Relaxed point defects in ZnMoTeO6 (P21212)

Each is one defect in a periodic cell, named by the atoms that it adds and removes. Nearby atoms may have rearranged, and its site needn't be the most stable one. Unless it was free, the lattice is the bulk crystal's, which may come from another functional.

One O vacancy (Mo8O47Te8Zn8, charge +2), loosely relaxed in r2SCAN+rVV10:
71
Lattice="0 5.2413 -8.812 0 5.2413 8.812 10.0372 5.2413 0" pbc="T T T"
Zn 0.052 5.304 -8.531
O 3.85 6.919 -7.81
O 6.043 8.803 -7.833
O 8.778 9.535 -7.146
O 1.188 6.159 -6.963
Te 4.94 7.879 -6.573
Mo 2.541 5.257 -6.066
Mo 7.542 10.455 -6.094
O 1.771 4.093 -5.087
O 8.405 11.531 -5.082
O 3.229 6.378 -4.966
O 6.8 9.326 -5.042
O 4.238 8.933 -3.789
O 9.36 9.065 -3.803
O 5.878 6.686 -3.559
Mo 10.024 7.89 -2.761
Mo 4.97 7.909 -2.652
Te 7.323 5.464 -2.368
Te 7.557 10.446 -2.255
Mo 9.655 13.649 -2.285
Te 2.504 5.196 -2.141
O 1.371 8.601 -2.094
O 8.966 12.016 -1.998
O 8.576 7.013 -1.945
O 1.358 3.493 -1.818
O 3.719 6.904 -1.773
O 6.285 8.847 -1.785
O 3.696 4.266 -0.98
O 3.662 9.495 -1.035
O 8.661 9.546 -0.997
O 6.45 11.394 -1.008
O 6.412 6.157 -0.893
O 1.505 6.053 -0.799
Zn 2.508 2.602 -0.186
Zn 2.525 7.797 -0.181
Zn 7.544 7.891 -0.166
Zn 7.273 12.884 0.031
Zn 0.007 5.201 0.194
Zn 5.006 10.451 0.205
Zn 4.984 5.251 0.253
O 1.076 8.751 0.817
O 8.922 12.175 0.844
O 8.968 6.965 0.893
O 1.13 3.537 0.956
O 3.91 6.932 0.996
O 6.149 8.79 0.976
O 6.239 11.477 1.74
O 8.835 9.532 1.804
O 3.853 9.558 1.821
O 3.791 4.293 1.877
O 1.154 6.204 1.862
O 6.226 6.193 1.86
Te 10.015 13.113 2.106
Te 0.002 2.633 2.185
Te 5.028 7.865 2.224
Mo 7.507 10.487 2.687
Mo 2.472 5.263 2.777
O 8.276 11.616 3.716
O 1.692 4.139 3.792
O 3.253 6.357 3.831
O 6.708 9.427 3.761
O 0.711 6.727 5.04
O 9.21 8.915 4.981
O 5.835 6.766 5.057
O 4.303 9.007 5.11
Mo 5.082 7.872 6.119
Te 2.592 5.293 6.573
O 3.745 6.885 7.016
O 6.446 8.792 6.993
O 8.85 9.648 7.617
O 1.414 6.077 7.832

One O vacancy (Mo8O47Te8Zn8, charge +1, atomic moments summing to 0.9 μB), loosely relaxed in r2SCAN+rVV10:
71
Lattice="0 5.2413 -8.812 0 5.2413 8.812 10.0372 5.2413 0" pbc="T T T"
Zn 0.027 5.307 -8.551
O 3.839 6.934 -7.797
O 6.049 8.803 -7.84
O 8.781 9.54 -7.119
O 1.177 6.168 -6.966
Te 4.943 7.891 -6.574
Mo 2.527 5.264 -6.074
Mo 7.541 10.469 -6.087
O 1.757 4.096 -5.096
O 6.784 9.329 -5.063
O 8.397 11.535 -5.061
O 3.177 6.404 -4.972
O 4.233 8.977 -3.796
O 9.337 9.027 -3.799
O 5.82 6.745 -3.702
Mo 0.002 2.621 -2.766
Mo 4.983 7.886 -2.714
Te 7.419 5.334 -2.351
Te 7.549 10.417 -2.245
Te 2.575 10.493 -2.234
Mo 9.743 13.53 -2.201
Te 2.506 5.228 -2.147
O 1.49 8.696 -2.049
O 8.904 11.935 -1.988
O 8.652 6.93 -1.925
O 1.343 3.512 -1.821
O 3.722 6.883 -1.797
O 6.286 8.793 -1.781
O 3.659 4.299 -0.961
O 3.668 9.544 -0.983
O 8.647 9.496 -0.985
O 6.459 11.372 -0.987
O 6.474 6.098 -0.898
O 1.458 6.109 -0.841
Zn 2.497 2.602 -0.206
Zn 2.547 7.843 -0.212
Zn 7.516 7.843 -0.198
Zn 7.307 12.93 -0.036
Zn 5.003 5.252 0.222
Zn 10.027 10.442 0.169
Zn 5.027 10.465 0.204
O 1.082 8.765 0.836
O 8.919 12.184 0.846
O 8.946 6.965 0.921
O 1.128 3.547 0.964
O 3.923 6.95 0.968
O 6.164 8.791 0.989
O 1.154 6.207 1.836
O 8.845 9.541 1.816
O 3.855 9.572 1.834
O 6.23 11.469 1.754
O 3.801 4.307 1.866
O 6.226 6.202 1.862
Te 10.02 13.109 2.115
Te 5.028 7.871 2.222
Te 10.028 7.89 2.196
Mo 7.501 10.488 2.695
Mo 2.472 5.269 2.759
O 8.271 11.626 3.709
O 1.693 4.157 3.785
O 3.252 6.386 3.784
O 6.708 9.416 3.76
O 0.745 6.734 5.011
O 5.795 6.754 5.034
O 4.275 9.014 5.105
O 9.199 9.073 5.158
Mo 5.06 7.867 6.102
O 3.766 6.916 7.041
O 6.434 8.756 7.004
O 8.806 9.544 7.696
O 1.405 6.102 7.83

One Zn vacancy (Mo8O48Te8Zn7, charge -2), loosely relaxed in r2SCAN+rVV10:
71
Lattice="0 5.2413 -8.812 0 5.2413 8.812 10.0372 5.2413 0" pbc="T T T"
O 3.926 6.971 -7.943
O 6.116 8.754 -7.944
O 1.192 6.207 -6.985
O 8.849 9.517 -6.986
Te 5.021 7.863 -6.675
Mo 2.439 5.2 -6.107
Mo 7.601 10.523 -6.107
O 3.251 6.363 -5.137
O 6.791 9.359 -5.135
O 1.646 4.194 -4.966
O 8.395 11.528 -4.965
O 5.729 6.694 -3.807
O 4.31 9.025 -3.806
O 0.811 6.837 -3.646
O 9.231 8.884 -3.645
Mo 5.022 7.86 -2.777
Mo 0.045 2.522 -2.667
Mo 9.996 13.2 -2.669
Te 2.478 5.282 -2.186
Te 7.564 10.441 -2.185
O 1.32 3.633 -1.868
O 8.723 12.089 -1.866
O 8.755 6.859 -1.752
O 3.688 7 -1.834
O 6.355 8.723 -1.836
O 1.286 8.865 -1.757
O 3.596 4.361 -0.951
O 6.444 11.364 -0.954
O 6.439 6.098 -0.922
O 1.404 6.181 -0.899
O 8.636 9.544 -0.897
O 3.6 9.627 -0.92
Zn 2.496 2.639 -0.226
Zn 7.538 7.807 -0.193
Zn 2.506 7.919 -0.193
Zn 7.545 13.085 -0.227
Zn 0.003 5.242 0.242
Zn 5.015 5.236 0.201
Zn 5.027 10.489 0.2
O 1.04 3.49 0.891
O 3.91 6.946 0.919
O 6.13 8.778 0.916
O 9 12.234 0.893
O 8.693 6.996 1.185
O 1.346 8.73 1.18
O 3.816 4.301 1.805
O 6.191 6.163 1.836
O 3.851 9.56 1.836
O 6.228 11.424 1.804
O 1.177 6.097 1.886
O 8.867 9.628 1.888
Te 10.035 7.803 2.197
Te 0.007 7.923 2.195
Te 5.021 7.863 2.161
Mo 2.519 5.23 2.767
Mo 7.524 10.496 2.768
O 1.796 4.085 3.808
O 3.289 6.377 3.784
O 6.752 9.347 3.782
O 8.246 11.64 3.809
O 5.864 6.761 4.908
O 4.176 8.96 4.909
O 0.758 6.696 5.011
O 9.279 9.022 5.008
Mo 5.021 7.861 5.919
Te 2.495 5.287 6.624
Te 7.546 10.438 6.624
O 3.81 6.905 6.898
O 6.233 8.819 6.896
O 1.426 6.37 7.703
O 8.615 9.354 7.704

One Zn vacancy (Mo8O48Te8Zn7, charge -1, atomic moments summing to 0.9 μB), loosely relaxed in r2SCAN+rVV10:
71
Lattice="0 5.2413 -8.812 0 5.2413 8.812 10.0372 5.2413 0" pbc="T T T"
O 3.924 6.962 -7.929
O 6.121 8.762 -7.925
O 1.172 6.205 -6.972
O 8.877 9.507 -6.944
Te 5.021 7.859 -6.668
Mo 2.425 5.169 -6.1
Mo 7.61 10.544 -6.086
O 3.221 6.316 -5.113
O 6.814 9.394 -5.101
O 1.599 4.138 -4.995
O 8.425 11.58 -4.98
O 5.742 6.704 -3.819
O 4.293 9.012 -3.819
O 0.823 6.843 -3.636
O 9.22 8.9 -3.63
Mo 5.021 7.861 -2.787
Mo 0.044 2.532 -2.664
Mo 10 13.202 -2.659
Te 2.477 5.289 -2.18
Te 7.566 10.445 -2.184
O 1.304 3.649 -1.854
O 8.734 12.083 -1.858
O 3.697 6.991 -1.831
O 6.347 8.732 -1.842
O 8.762 6.86 -1.745
O 1.282 8.873 -1.738
O 3.591 4.359 -0.947
O 6.44 6.099 -0.911
O 1.414 6.19 -0.883
O 8.626 9.543 -0.885
O 3.601 9.632 -0.913
O 6.45 11.37 -0.949
Zn 2.529 2.648 -0.248
Zn 7.514 7.811 -0.212
Zn 2.534 7.919 -0.211
Zn 7.515 13.076 -0.242
Zn 0.003 5.24 0.212
Zn 5.014 5.231 0.197
Zn 5.032 10.493 0.196
O 1.058 3.496 0.89
O 3.907 6.936 0.938
O 6.134 8.783 0.933
O 8.983 12.224 0.896
O 8.684 6.977 1.174
O 1.358 8.736 1.176
O 3.81 4.294 1.804
O 3.842 9.547 1.849
O 6.237 11.422 1.804
O 1.154 6.126 1.9
O 6.2 6.168 1.86
O 8.886 9.592 1.899
Te 10.036 7.799 2.156
Te 0.013 7.908 2.159
Te 5.022 7.862 2.168
Mo 2.507 5.213 2.757
Mo 7.538 10.503 2.759
O 1.761 4.046 3.76
O 3.288 6.33 3.789
O 6.754 9.38 3.783
O 8.286 11.672 3.764
O 5.877 6.777 4.889
O 4.155 8.946 4.878
O 0.76 6.719 5.001
O 9.285 9.028 5.02
Mo 5.017 7.865 5.899
Te 2.493 5.29 6.631
Te 7.549 10.439 6.634
O 3.822 6.899 6.888
O 6.215 8.833 6.882
O 1.435 6.386 7.71
O 8.6 9.346 7.726

One Te vacancy (Mo8O48Te7Zn8, charge -4), loosely relaxed in r2SCAN+rVV10:
71
Lattice="0 5.2413 -8.812 0 5.2413 8.812 10.0372 5.2413 0" pbc="T T T"
Zn 9.967 10.603 -8.465
O 6.13 8.723 -8.051
O 4.006 6.927 -7.795
O 1.365 6.268 -7.164
O 9.085 9.636 -6.886
Te 5.176 7.925 -6.614
Mo 7.68 10.768 -6.257
Mo 2.48 5.381 -6.082
O 6.926 9.368 -5.482
O 1.59 4.307 -5.068
O 3.301 6.482 -5.031
O 8.18 11.729 -4.947
O 0.757 6.727 -3.768
O 5.908 6.762 -3.829
O 9.213 8.953 -3.704
O 4.514 9.067 -3.67
Mo -0.001 7.864 -2.756
Mo 0 2.624 -2.665
Mo 5.143 7.807 -2.703
Te 2.497 5.244 -2.2
Te 7.52 10.435 -2.165
O 3.659 6.998 -1.969
O 1.334 8.814 -1.864
O 8.705 12.153 -1.864
O 1.3 3.579 -1.779
O 8.738 6.907 -1.777
O 6.437 8.721 -1.72
O 3.792 4.387 -1.136
O 6.248 6.097 -1.135
O 1.404 6.182 -0.959
O 8.733 9.569 -0.973
O 3.594 9.644 -0.888
O 6.447 11.324 -0.886
Zn 2.456 7.879 -0.236
Zn 7.583 13.089 -0.236
Zn 2.305 2.38 0.213
Zn 5.02 5.242 0.22
Zn 7.734 8.103 0.21
Zn 0.075 5.123 0.345
Zn 5.019 10.485 0.325
O 3.91 7.006 0.762
O 1.597 3.96 0.982
O 8.446 6.525 0.981
O 1.138 8.699 0.955
O 6.035 8.802 1.019
O 8.902 12.27 0.955
O 8.676 9.459 1.643
O 4.013 4.29 1.876
O 0.953 6.091 1.928
O 6.03 6.2 1.874
O 3.74 9.565 1.863
O 6.301 11.403 1.864
Te 4.865 7.804 2.198
Te 0.001 7.864 2.234
Mo 2.359 4.959 2.555
Mo 7.56 10.343 2.726
O 3.111 6.356 3.335
O 8.449 11.417 3.741
O 6.738 9.244 3.779
O 1.864 3.995 3.865
O 4.13 8.966 4.98
O 9.28 8.999 5.04
O 5.527 6.663 5.137
O 0.822 6.772 5.111
Mo 4.897 7.922 6.106
Te 2.52 5.292 6.647
Te 7.542 10.483 6.609
O 6.381 8.729 6.841
O 3.604 7.004 7.086
O 1.31 6.16 7.843
O 8.638 9.542 7.847

One Te vacancy (Mo8O48Te7Zn8, charge -3, atomic moments summing to 0.9 μB), loosely relaxed in r2SCAN+rVV10:
71
Lattice="0 5.2413 -8.812 0 5.2413 8.812 10.0372 5.2413 0" pbc="T T T"
Zn 9.998 10.57 -8.481
O 6.141 8.732 -8.031
O 3.989 6.954 -7.801
O 1.369 6.282 -7.171
O 9.118 9.628 -6.856
Te 5.183 7.899 -6.617
Mo 7.643 10.766 -6.216
Mo 2.463 5.356 -6.103
O 6.985 9.326 -5.449
O 1.555 4.22 -5.154
O 3.268 6.423 -5.016
O 8.132 11.74 -4.919
O 0.745 6.719 -3.776
O 5.911 6.739 -3.818
O 4.515 9.046 -3.705
O 9.238 8.966 -3.674
Mo 0 7.866 -2.766
Mo 5.14 7.804 -2.715
Mo 0.002 2.623 -2.631
Te 2.49 5.241 -2.18
Te 7.549 5.247 -2.18
Te 7.52 10.432 -2.173
O 3.661 6.985 -1.965
O 1.34 8.818 -1.879
O 8.698 12.153 -1.879
O 1.303 3.563 -1.722
O 8.737 6.925 -1.721
O 6.426 8.722 -1.734
O 3.766 4.381 -1.093
O 6.276 6.105 -1.09
O 8.721 9.567 -0.963
O 1.392 6.19 -0.95
O 3.601 9.64 -0.906
O 6.439 11.33 -0.904
Zn 2.493 7.888 -0.279
Zn 7.548 13.081 -0.278
Zn 2.296 2.434 0.187
Zn 5.02 5.242 0.224
Zn 7.742 8.049 0.184
Zn 0.044 5.155 0.332
Zn 5.019 10.486 0.293
O 3.897 6.994 0.785
O 1.137 8.699 0.902
O 8.903 12.269 0.903
O 1.578 4.023 1.026
O 8.466 6.462 1.026
O 6.05 8.774 1.008
O 8.67 9.442 1.638
O 3.747 9.574 1.828
O 6.296 11.394 1.829
O 4.023 4.3 1.918
O 6.019 6.187 1.915
O 0.924 6.098 1.956
Te 4.859 7.829 2.194
Te 0.002 7.863 2.162
Mo 2.398 4.96 2.598
Mo 7.576 10.365 2.708
O 3.055 6.397 3.369
O 8.483 11.499 3.66
O 6.767 9.297 3.792
O 1.91 3.984 3.893
O 4.124 8.988 4.99
O 9.291 9.01 5.032
O 5.526 6.685 5.105
O 0.8 6.761 5.138
Mo 4.899 7.927 6.095
Te 2.52 5.297 6.637
O 6.378 8.746 6.844
O 3.615 7.005 7.076
O 1.321 6.165 7.85
O 8.65 9.536 7.858

One Mo vacancy (Mo7O48Te8Zn8, charge -6), loosely relaxed in r2SCAN+rVV10:
71
Lattice="0 5.2413 -8.812 0 5.2413 8.812 10.0372 5.2413 0" pbc="T T T"
Zn 0.107 5.174 -8.572
O 4.103 7.05 -8.004
O 6.345 8.763 -7.769
O 1.282 6.244 -7.086
O 8.911 9.597 -6.864
Te 5.325 7.559 -6.643
Mo 7.478 10.504 -6.063
Mo 2.164 5.446 -5.578
O 3.667 6.193 -5.113
O 8.248 11.722 -5.118
O 6.772 9.423 -4.941
O 1.079 6.165 -4.431
O 4.251 8.917 -3.799
O 9.398 9.059 -3.776
O 5.824 6.69 -3.56
Mo 10.035 7.866 -2.732
Mo 5.016 7.899 -2.647
Te 2.356 10.208 -2.258
Te 7.681 10.763 -2.256
Te 2.556 5.235 -2.055
Te 7.482 5.252 -2.057
O 1.38 3.453 -1.836
O 8.653 7.031 -1.836
O 1.362 8.721 -1.807
O 6.34 8.786 -1.841
O 8.676 12.249 -1.802
O 3.699 6.884 -1.74
O 3.738 9.516 -1.116
O 6.302 11.451 -1.108
O 8.649 9.63 -0.988
O 3.678 4.305 -0.85
O 1.458 6.014 -0.755
O 6.36 6.178 -0.85
Zn 2.368 7.859 -0.257
Zn 7.67 13.114 -0.253
Zn 2.528 2.487 -0.187
Zn 7.511 7.998 -0.186
Zn 5.019 10.485 0.171
Zn 9.929 10.552 0.239
Zn 5.022 5.24 0.397
O 5.937 8.675 0.805
O 1.115 3.53 0.873
O 8.923 6.953 0.874
O 1.042 8.734 0.942
O 8.992 12.232 0.948
O 3.691 6.963 1.041
O 8.751 9.48 1.718
O 3.699 9.67 1.673
O 6.339 11.299 1.682
O 3.868 4.353 1.869
O 1.124 6.127 1.949
O 6.17 6.132 1.873
Te 10.036 7.865 2.12
Te 4.711 8.168 2.163
Te 0.002 7.863 2.264
Mo 2.559 5.219 2.747
Mo 7.872 10.278 3.234
O 1.976 8.98 3.623
O 8.064 11.979 3.641
O 1.791 4.001 3.693
O 6.373 9.531 3.708
O 3.266 6.3 3.868
O 8.964 9.547 4.365
O 0.636 6.668 5.042
O 5.785 6.807 5.019
O 4.208 9.034 5.248
Mo 5.019 7.83 6.167
O 3.699 6.941 6.976
O 6.338 8.842 7.069
O 1.392 6.093 7.83
O 8.579 9.714 8.056

One interstitial O atom (Mo8O49Te8Zn8, charge -2), loosely relaxed in r2SCAN+rVV10:
73
Lattice="0 5.2413 -8.812 0 5.2413 8.812 10.0372 5.2413 0" pbc="T T T"
Zn 10.001 10.475 -8.709
O 6.057 8.79 -7.858
O 3.896 6.889 -7.832
O 1.119 5.985 -7.304
O 8.725 9.507 -7.005
Te 5.022 7.805 -6.571
Mo 7.48 10.54 -6.071
Mo 2.711 5.516 -5.992
O 2.268 7.215 -5.58
O 4.31 5.651 -5.326
O 1.834 4.408 -5.003
O 6.694 9.414 -5.039
O 8.312 11.586 -5.01
O 4.2 8.961 -3.836
O 9.259 9.017 -3.744
O 0.586 6.638 -3.585
O 5.84 6.82 -3.618
Mo 0.012 2.62 -2.769
Mo 4.97 7.952 -2.684
Mo 9.952 13.131 -2.652
Te 7.484 5.281 -2.182
Te 2.487 5.254 -2.123
Te 7.528 10.514 -2.139
O 8.721 6.935 -1.87
O 1.355 8.822 -1.948
O 1.306 3.566 -1.83
O 3.688 6.952 -1.79
O 6.309 8.867 -1.802
O 8.641 12.209 -1.683
O 3.659 9.554 -1.148
O 6.329 11.432 -0.971
O 3.61 4.332 -0.891
O 1.368 6.134 -0.879
O 6.45 6.159 -0.855
O 8.597 9.587 -0.87
Zn 2.51 2.566 -0.216
Zn 2.535 7.953 -0.158
Zn 7.535 7.89 -0.078
Zn 7.484 13.109 -0.116
Zn 4.936 10.48 0.158
Zn 5.005 5.248 0.292
Zn 10.035 10.412 0.323
O 0.869 8.631 0.659
O 1.139 3.46 0.926
O 3.861 6.887 0.948
O 6.024 8.825 0.881
O 8.863 6.897 0.967
O 8.818 12.138 1.073
O 3.521 9.4 1.488
O 1.177 6.207 1.826
O 6.287 11.491 1.776
O 3.769 4.276 1.909
O 6.163 6.266 1.899
O 8.853 9.56 1.866
Te 4.839 8.024 2.141
Te 10.01 13.161 2.141
Te 0.225 2.338 2.179
Mo 7.598 10.533 2.73
Mo 2.5 5.308 2.766
O 6.767 9.408 3.722
O 3.322 6.449 3.754
O 8.355 11.637 3.82
O 1.643 4.351 3.879
O 0.811 6.83 4.94
O 5.811 6.724 5.084
O 9.185 8.938 5.055
O 4.213 8.911 5.153
Mo 5.042 7.822 6.15
Te 2.496 5.256 6.479
O 3.694 6.909 7.043
O 6.328 8.826 7.03
O 1.338 6.173 7.664
O 8.662 9.559 7.786

One interstitial O atom (Mo8O49Te8Zn8, charge -1, atomic moments summing to 0.9 μB), loosely relaxed in r2SCAN+rVV10:
73
Lattice="0 5.2413 -8.812 0 5.2413 8.812 10.0372 5.2413 0" pbc="T T T"
Zn 10.007 10.48 -8.654
O 3.912 6.916 -7.859
O 6.095 8.806 -7.855
O 1.114 6.076 -7.206
O 8.766 9.527 -6.995
Te 5.003 7.867 -6.607
Mo 7.485 10.506 -6.069
Mo 2.665 5.419 -6.008
O 2.196 7.299 -5.817
O 1.712 4.342 -5.084
O 6.712 9.382 -5.032
O 8.286 11.591 -5.026
O 3.883 5.926 -4.889
O 4.213 8.925 -3.814
O 9.254 9.004 -3.77
O 0.678 6.667 -3.673
O 5.963 6.835 -3.665
Mo 10.034 7.862 -2.768
Mo 5.019 7.889 -2.711
Mo 9.987 13.104 -2.702
Te 2.503 5.223 -2.16
Te 7.508 5.255 -2.188
Te 7.521 10.499 -2.158
O 8.71 6.928 -1.865
O 1.334 8.795 -1.899
O 1.302 3.554 -1.839
O 3.736 6.888 -1.823
O 6.281 8.865 -1.777
O 8.683 12.178 -1.749
O 3.619 9.53 -1.025
O 3.612 4.304 -0.915
O 1.393 6.138 -0.918
O 6.433 6.152 -0.899
O 8.618 9.567 -0.918
O 6.374 11.426 -0.944
Zn 2.488 2.579 -0.198
Zn 2.487 7.869 -0.208
Zn 7.529 7.875 -0.154
Zn 7.503 13.115 -0.157
Zn 4.996 5.257 0.233
Zn 4.988 10.473 0.186
Zn 10.018 10.447 0.262
O 0.966 8.71 0.774
O 1.084 3.511 0.898
O 8.872 6.907 0.929
O 3.872 6.951 0.944
O 6.092 8.802 0.921
O 8.846 12.16 1.015
O 3.714 9.527 1.688
O 1.187 6.218 1.806
O 8.815 9.555 1.834
O 6.218 11.459 1.844
O 3.783 4.318 1.862
O 6.159 6.219 1.872
Te 0.097 2.474 2.159
Te 4.951 7.939 2.174
Te 10.012 13.144 2.157
Mo 7.556 10.509 2.742
Mo 2.501 5.323 2.755
O 3.32 6.452 3.753
O 6.74 9.394 3.762
O 8.354 11.609 3.793
O 1.663 4.337 3.859
O 0.797 6.801 4.973
O 9.214 8.941 5.037
O 5.814 6.699 5.084
O 4.202 8.872 5.11
Mo 5.035 7.805 6.135
Te 2.504 5.233 6.564
O 3.71 6.88 7.043
O 6.325 8.807 7.016
O 1.353 6.155 7.753
O 8.661 9.557 7.826

One interstitial Zn atom (Mo8O48Te8Zn9, charge +2), loosely relaxed in r2SCAN+rVV10:
73
Lattice="0 5.2413 -8.812 0 5.2413 8.812 10.0372 5.2413 0" pbc="T T T"
Zn 9.994 10.479 -8.639
O 3.941 6.934 -7.953
O 6.164 8.766 -7.896
O 1.146 6.139 -7.009
O 8.826 9.527 -7.011
Te 5.053 7.81 -6.697
Mo 2.404 5.07 -6.191
Mo 7.523 10.467 -6.07
O 3.243 6.285 -5.206
O 1.675 4.054 -5.041
O 6.724 9.357 -5.044
O 8.322 11.568 -5.035
Zn 2.512 7.836 -4.41
O 9.228 8.934 -3.807
O 5.747 6.614 -3.735
O 0.933 6.928 -3.695
O 4.083 8.763 -3.705
Mo 10.013 7.833 -2.763
Mo 5.056 7.724 -2.647
Mo 9.984 13.199 -2.641
Te 7.519 10.461 -2.245
Te 2.48 5.162 -2.146
Te 2.513 10.518 -2.143
O 1.301 3.55 -1.862
O 6.329 8.776 -1.87
O 8.713 12.144 -1.871
O 8.705 6.895 -1.833
O 3.757 6.858 -1.705
O 1.231 8.831 -1.685
O 6.368 6.166 -1.012
O 8.628 9.552 -0.995
O 6.402 11.377 -1.007
O 3.615 4.253 -0.934
O 1.402 6.134 -0.917
O 3.593 9.551 -0.915
Zn 2.495 2.602 -0.188
Zn 7.533 7.86 -0.233
Zn 7.503 13.063 -0.237
Zn 2.5 7.843 -0.138
Zn 5.038 5.196 0.17
Zn 5.032 10.453 0.156
Zn 10.006 10.472 0.163
O 1.052 3.51 0.866
O 8.864 6.915 0.93
O 6.088 8.731 0.89
O 8.946 12.197 0.89
O 3.831 6.847 1.055
O 1.169 8.832 1.068
O 3.85 4.302 1.801
O 1.211 6.218 1.795
O 6.217 6.16 1.802
O 3.776 9.453 1.793
O 8.829 9.546 1.789
O 6.203 11.376 1.779
Te 9.982 7.87 2.125
Te 5.052 7.814 2.191
Te 9.977 13.107 2.198
Mo 2.586 5.36 2.622
Mo 7.514 10.461 2.729
O 1.758 4.142 3.614
O 3.314 6.384 3.765
O 6.771 9.322 3.758
O 8.257 11.601 3.756
O 0.751 6.707 5.029
O 5.804 6.737 4.995
O 4.24 8.96 5.018
O 9.287 9.065 5.084
Mo 5.021 7.839 6.039
Te 7.514 10.461 6.588
O 3.694 6.889 6.945
O 6.325 8.786 6.964
O 8.652 9.515 7.808
O 1.377 6.191 7.877

One interstitial Zn atom (Mo8O48Te8Zn9, charge +1, atomic moments summing to 0.9 μB), loosely relaxed in r2SCAN+rVV10:
73
Lattice="0 5.2413 -8.812 0 5.2413 8.812 10.0372 5.2413 0" pbc="T T T"
Zn 10.005 10.488 -8.622
O 3.941 6.932 -7.961
O 6.154 8.755 -7.89
O 1.14 6.161 -6.991
O 8.818 9.529 -7.02
Te 5.022 7.819 -6.682
Mo 2.388 5.029 -6.183
Mo 7.519 10.464 -6.08
O 3.25 6.25 -5.196
O 1.655 4.043 -5.006
O 6.721 9.356 -5.048
O 8.32 11.569 -5.047
Zn 2.504 7.843 -4.474
O 9.216 8.938 -3.804
O 5.777 6.599 -3.737
O 0.919 6.952 -3.704
O 4.086 8.733 -3.7
Mo 10.012 7.839 -2.764
Mo 5.068 7.697 -2.641
Mo 9.969 13.222 -2.647
Te 2.516 10.5 -2.152
Te 7.516 10.458 -2.247
Te 2.481 5.183 -2.149
O 1.303 3.547 -1.87
O 6.343 8.77 -1.872
O 8.703 12.15 -1.876
O 8.706 6.894 -1.835
O 3.734 6.855 -1.69
O 1.259 8.83 -1.696
O 6.364 6.159 -1.014
O 8.635 9.552 -1.001
O 6.401 11.371 -1.004
O 3.612 4.259 -0.937
O 1.392 6.127 -0.913
O 3.599 9.556 -0.912
Zn 2.497 2.599 -0.192
Zn 7.543 7.858 -0.234
Zn 7.496 13.062 -0.235
Zn 2.495 7.844 -0.15
Zn 5.031 5.186 0.188
Zn 5.03 10.451 0.171
Zn 10.002 10.473 0.177
O 1.053 3.508 0.848
O 8.881 6.923 0.929
O 6.092 8.71 0.875
O 8.933 12.21 0.882
O 3.809 6.846 1.079
O 1.18 8.832 1.078
O 3.863 4.277 1.822
O 1.16 6.22 1.797
O 6.215 6.155 1.793
O 3.824 9.457 1.795
O 8.822 9.555 1.773
O 6.207 11.361 1.771
Te 10.014 7.867 2.131
Te 5.049 7.833 2.197
Te 9.984 13.085 2.199
Mo 2.614 5.418 2.626
Mo 7.514 10.46 2.718
O 1.752 4.187 3.611
O 6.767 9.314 3.743
O 8.263 11.607 3.742
O 3.338 6.404 3.807
O 0.746 6.71 5.028
O 5.814 6.742 5.001
O 4.246 8.967 5.024
O 9.253 9.079 5.076
Mo 5.022 7.84 6.043
Te 7.517 10.46 6.582
O 3.698 6.891 6.943
O 6.331 8.784 6.968
O 8.665 9.519 7.802
O 1.384 6.18 7.873

One interstitial Te atom (Mo8O48Te9Zn8, charge +6), loosely relaxed in r2SCAN+rVV10:
73
Lattice="0 5.2413 -8.812 0 5.2413 8.812 10.0372 5.2413 0" pbc="T T T"
O 3.785 6.835 -8.035
O 6.038 8.656 -8.013
O 8.917 9.549 -7.175
Te 5.049 7.738 -6.705
O 1.638 5.906 -6.563
Mo 7.606 10.39 -6.113
O 6.761 9.192 -5.24
Mo 2.884 4.938 -5.033
O 8.351 11.399 -4.975
O 3.244 6.544 -4.573
O 1.409 4.229 -4.543
O 0.748 6.844 -3.767
O 5.789 6.877 -3.82
O 9.092 8.715 -3.794
O 4.067 9.137 -3.627
Mo 9.925 13.193 -2.836
Mo 4.959 7.898 -2.744
Mo 9.988 7.88 -2.64
Te 7.588 10.501 -2.334
Te 2.406 5.346 -2.068
O 1.283 9.086 -2.136
O 8.696 12.115 -1.941
O 3.686 6.987 -1.761
O 6.176 8.837 -1.766
O 1.224 3.639 -1.75
O 8.838 6.82 -1.676
O 8.683 9.482 -1.101
O 6.504 11.423 -1.066
O 6.43 6.158 -1.006
O 1.276 6.298 -0.911
O 3.526 4.467 -0.838
O 3.572 9.613 -0.53
Zn 7.558 7.831 -0.261
Zn 7.538 13.047 -0.289
Zn 2.515 2.856 -0.249
Zn 9.619 5.453 -0.083
Zn 2.615 7.642 -0.144
Zn 5.431 10.213 -0.058
Zn 5.108 5.172 0.134
Zn 9.958 10.456 0.185
Te 2.517 10.513 0.738
O 1.299 8.862 0.757
O 9.037 12.234 0.863
O 6.212 8.694 0.96
O 1.169 3.601 1.074
O 3.958 6.813 1.053
O 8.943 6.962 1.052
O 6.218 11.358 1.709
O 6.288 6.124 1.799
O 1.335 6.275 1.755
O 3.798 4.228 1.869
O 8.888 9.516 1.856
Te 0.051 7.966 2.082
O 3.644 9.604 2.086
Te 5.189 7.705 2.208
Te 0.003 2.692 2.258
Mo 2.609 5.347 2.641
Mo 7.528 10.481 2.738
O 3.374 6.44 3.72
O 8.307 11.632 3.706
O 6.698 9.439 3.802
O 1.758 4.427 3.997
O 4.15 9.086 4.704
O 9.127 8.913 4.817
O 5.805 6.727 4.976
O 0.875 6.579 5.337
Te 2.339 5.152 5.787
Mo 4.982 7.918 5.871
Te 7.422 10.469 6.478
O 3.753 7.163 6.826
O 6.179 8.909 6.851
O 8.583 9.441 7.634
O 1.434 6.167 8.312
